Relaxed structures from a DFT study of the gas-phase reaction HfCl4 + cyclo[OSiH2OSiH2OSiH2OSiH2] → Hf(OSiH2OSiH2OSiH2OSiH2Cl)Cl3; second reactant: a molecular model of a siloxane ring of four Si, surface modeled: silica

They can include metastable forms and fragments. Learned potentials proposed many of the starting structures.

A free molecule (4 Cl, 8 H, 1 Hf, 4 O and 4 Si atoms, singlet), relaxed in ωB97X-D3(BJ):
21
pbc="F F F"
Hf -1.617 1.299 -0.073
Cl -3.667 1.603 -1.164
Cl -0.901 3.56 -0.005
Cl -2.375 0.193 1.866
O -0.795 0.14 -1.377
Si -0.723 -0.963 -2.589
H -2.087 -1.27 -3.068
H 0.143 -0.447 -3.671
O -0.035 -2.31 -1.955
Si 0.341 -2.65 -0.399
H -0.885 -2.668 0.43
H 1.068 -3.932 -0.362
O 1.338 -1.488 0.201
Si 1.698 0.083 0.164
H 2.897 0.323 0.991
H 1.859 0.603 -1.203
O 0.483 0.983 0.924
Si 0.726 1.711 2.419
H 1.889 2.607 2.31
H -0.512 2.39 2.812
Cl 1.156 0.233 3.75

The reactants' complex (4 Cl, 8 H, 1 Hf, 4 O and 4 Si atoms, singlet), relaxed in ωB97X-D3(BJ):
21
pbc="F F F"
Hf 1.49 1.029 -2.013
Cl 0.822 2.327 -0.154
Cl -0.262 0.305 -3.384
Cl 3.485 -0.221 -2.064
Cl 2.227 2.807 -3.328
O -1.871 -0.859 -0.706
Si -0.515 -1.718 -0.854
H -0.403 -2.696 0.251
H -0.407 -2.361 -2.168
O 0.822 -0.701 -0.618
Si 1.632 -0.769 0.872
H 2.701 0.238 0.826
H 2.148 -2.141 1.025
O 0.547 -0.471 2.031
Si -0.627 0.531 2.594
H -0.06 1.872 2.842
H -1.147 -0.084 3.833
O -1.84 0.628 1.517
Si -2.518 0.449 0.049
H -2.263 1.646 -0.776
H -3.96 0.188 0.225
